Relaxed crystal structures

GdPdAs (P63mc), relaxed in r2SCAN:
{"group": "P6_3mc", "cell": {"a": 4.321, "c": 7.559}, "sites": [["Gd", "2a", 0, 0, 0], ["Pd", "2b", "1/3", "2/3", 0.2321], ["As", "2b", "1/3", "2/3", 0.7679]]}

GdAgSn (P63mc), relaxed in r2SCAN:
{"group": "P6_3mc", "cell": {"a": 4.737, "c": 7.474}, "sites": [["Gd", "2a", 0, 0, 0], ["Ag", "2b", "1/3", "2/3", 0.1901], ["Sn", "2b", "1/3", "2/3", 0.7793]]}

GdZnIn (P63mc), relaxed in r2SCAN:
{"group": "P6_3mc", "cell": {"a": 4.651, "c": 7.383}, "sites": [["Gd", "2a", 0, 0, 0], ["Zn", "2b", "1/3", "2/3", 0.1954], ["In", "2b", "1/3", "2/3", 0.775]]}

GdHgCd (P63/mmc), relaxed in PBE:
{"group": "P6_3/mmc", "cell": {"a": 4.971, "c": 7.018}, "sites": [["Gd", "2a", 0, 0, 0], ["Hg", "2c", "1/3", "2/3", 0.25], ["Cd", "2d", "1/3", "2/3", 0.75]]}

GdCdTl (P63mc), relaxed in r2SCAN:
{"group": "P6_3mc", "cell": {"a": 4.876, "c": 7.534}, "sites": [["Gd", "2a", 0, 0, 0], ["Cd", "2b", "1/3", "2/3", 0.2082], ["Tl", "2b", "1/3", "2/3", 0.7933]]}

GdAgTl (P63/mmc), relaxed in PBE:
{"group": "P6_3/mmc", "cell": {"a": 4.961, "c": 6.97}, "sites": [["Gd", "2a", 0, 0, 0], ["Ag", "2c", "1/3", "2/3", 0.25], ["Tl", "2d", "1/3", "2/3", 0.75]]}

GdMgTl (P63mc), relaxed in r2SCAN:
{"group": "P6_3mc", "cell": {"a": 4.925, "c": 7.336}, "sites": [["Gd", "2a", 0, 0, 0], ["Mg", "2b", "1/3", "2/3", 0.2319], ["Tl", "2b", "1/3", "2/3", 0.7755]]}

GdMgTl (P63/mmc), relaxed in PBE:
{"group": "P6_3/mmc", "cell": {"a": 4.999, "c": 7.254}, "sites": [["Gd", "2a", 0, 0, 0], ["Mg", "2c", "1/3", "2/3", 0.25], ["Tl", "2d", "1/3", "2/3", 0.75]]}

NaGdPb (P63/mmc), relaxed in PBE:
{"group": "P6_3/mmc", "cell": {"a": 5.178, "c": 7.385}, "sites": [["Na", "2c", "1/3", "2/3", 0.25], ["Gd", "2a", 0, 0, 0], ["Pb", "2d", "1/3", "2/3", 0.75]]}

GdMgIn (P63/mmc), relaxed in r2SCAN:
{"group": "P6_3/mmc", "cell": {"a": 4.991, "c": 7.089}, "sites": [["Gd", "2a", 0, 0, 0], ["Mg", "2c", "1/3", "2/3", 0.25], ["In", "2d", "1/3", "2/3", 0.75]]}

GdCdZn (P63/mmc), relaxed in r2SCAN:
{"group": "P6_3/mmc", "cell": {"a": 4.721, "c": 6.999}, "sites": [["Gd", "2a", 0, 0, 0], ["Cd", "2c", "1/3", "2/3", 0.25], ["Zn", "2d", "1/3", "2/3", 0.75]]}

LiGdTl (P63/mmc), relaxed in PBE:
{"group": "P6_3/mmc", "cell": {"a": 4.939, "c": 7.013}, "sites": [["Li", "2c", "1/3", "2/3", 0.25], ["Gd", "2a", 0, 0, 0], ["Tl", "2d", "1/3", "2/3", 0.75]]}
